Relaxed crystal structures

ThCd3 (P63/mmc), relaxed in r2SCAN:
{"group": "P6_3/mmc", "cell": {"a": 6.82, "c": 4.934}, "sites": [["Th", "2c", "1/3", "2/3", 0.25], ["Cd", "6h", 0.845, 0.69, 0.25]]}

KCdSb (P4/nmm), relaxed in r2SCAN:
{"group": "P4/nmm", "origin": 2, "cell": {"a": 4.824, "c": 8.296}, "sites": [["Cd", "2a", 0.75, 0.25, 0], ["Sb", "2c", 0.25, 0.25, 0.2101], ["K", "2c", 0.25, 0.25, 0.6579]]}

K2Cd2SnSb (P4mm), relaxed in r2SCAN:
{"group": "P4mm", "cell": {"a": 4.699, "c": 8.699}, "sites": [["Cd", "2c", 0.5, 0, 0], ["Sb", "1a", 0, 0, 0.2115], ["Sn", "1b", 0.5, 0.5, 0.7887], ["K", "1a", 0, 0, 0.6459], ["K", "1b", 0.5, 0.5, 0.343]]}

Cs2Cd2SnSb (P4mm), relaxed in r2SCAN:
{"group": "P4mm", "cell": {"a": 4.834, "c": 9.543}, "sites": [["Cd", "2c", 0.5, 0, 0], ["Sb", "1a", 0, 0, 0.1858], ["Sn", "1b", 0.5, 0.5, 0.8151], ["Cs", "1a", 0, 0, 0.6431], ["Cs", "1b", 0.5, 0.5, 0.3465]]}

K2Cd2SnAs (P4mm), relaxed in r2SCAN:
{"group": "P4mm", "cell": {"a": 4.577, "c": 8.516}, "sites": [["Cd", "2c", 0.5, 0, 0], ["As", "1a", 0, 0, 0.1977], ["Sn", "1b", 0.5, 0.5, 0.7787], ["K", "1a", 0, 0, 0.6219], ["K", "1b", 0.5, 0.5, 0.3271]]}

Rb2Cd2SnSb (P4mm), relaxed in r2SCAN:
{"group": "P4mm", "cell": {"a": 4.769, "c": 9.093}, "sites": [["Cd", "2c", 0.5, 0, 0], ["Sb", "1a", 0, 0, 0.1988], ["Sn", "1b", 0.5, 0.5, 0.801], ["Rb", "1a", 0, 0, 0.6447], ["Rb", "1b", 0.5, 0.5, 0.3437]]}

Na2Cd2SnAs (P4mm), relaxed in r2SCAN:
{"group": "P4mm", "cell": {"a": 4.392, "c": 7.828}, "sites": [["Cd", "2c", 0.5, 0, 0], ["As", "1a", 0, 0, 0.2235], ["Sn", "1b", 0.5, 0.5, 0.7464], ["Na", "1a", 0, 0, 0.612], ["Na", "1b", 0.5, 0.5, 0.3303]]}

K2Cd2SnSb (P-6m2), relaxed in r2SCAN:
{"group": "P-6m2", "cell": {"a": 4.856, "c": 10.33}, "sites": [["K", "2g", 0, 0, 0.2498], ["Cd", "1c", "1/3", "2/3", 0], ["Sn", "1e", "2/3", "1/3", 0], ["Cd", "1f", "2/3", "1/3", 0.5], ["Sb", "1d", "1/3", "2/3", 0.5]]}

K2Cd2GeAs (P4mm), relaxed in r2SCAN:
{"group": "P4mm", "cell": {"a": 4.471, "c": 8.326}, "sites": [["Cd", "2c", 0.5, 0, 0], ["As", "1a", 0, 0, 0.2072], ["Ge", "1b", 0.5, 0.5, 0.7922], ["K", "1a", 0, 0, 0.6405], ["K", "1b", 0.5, 0.5, 0.3435]]}

K2Cd2PbAs (P4mm), relaxed in r2SCAN:
{"group": "P4mm", "cell": {"a": 4.593, "c": 8.608}, "sites": [["Cd", "2c", 0.5, 0, 0], ["As", "1a", 0, 0, 0.1951], ["Pb", "1b", 0.5, 0.5, 0.7703], ["K", "1a", 0, 0, 0.6161], ["K", "1b", 0.5, 0.5, 0.3205]]}

K2Cd2SnP (P4mm), relaxed in r2SCAN:
{"group": "P4mm", "cell": {"a": 4.503, "c": 8.5}, "sites": [["Cd", "2c", 0.5, 0, 0], ["P", "1a", 0, 0, 0.1889], ["Sn", "1b", 0.5, 0.5, 0.7742], ["K", "1a", 0, 0, 0.6077], ["K", "1b", 0.5, 0.5, 0.3212]]}

K2Cd2SnP (Pmma), relaxed in r2SCAN:
{"group": "Pmma", "cell": {"a": 6.484, "b": 6.861, "c": 7.972}, "sites": [["Cd", "4g", 0, 0.2247, 0], ["P", "2e", 0.25, 0, 0.1992], ["Sn", "2f", 0.25, 0.5, 0.7999], ["K", "2e", 0.25, 0, 0.6368], ["K", "2f", 0.25, 0.5, 0.3299]]}

K2Cd2SnP (P4/nmm), relaxed in r2SCAN:
{"group": "P4/nmm", "origin": 2, "cell": {"a": 4.517, "c": 16.928}, "sites": [["Cd", "2a", 0.75, 0.25, 0], ["Cd", "2b", 0.75, 0.25, 0.5], ["P", "2c", 0.25, 0.25, 0.0915], ["Sn", "2c", 0.25, 0.25, 0.6148], ["K", "2c", 0.25, 0.25, 0.8415], ["K", "2c", 0.25, 0.25, 0.3025]]}
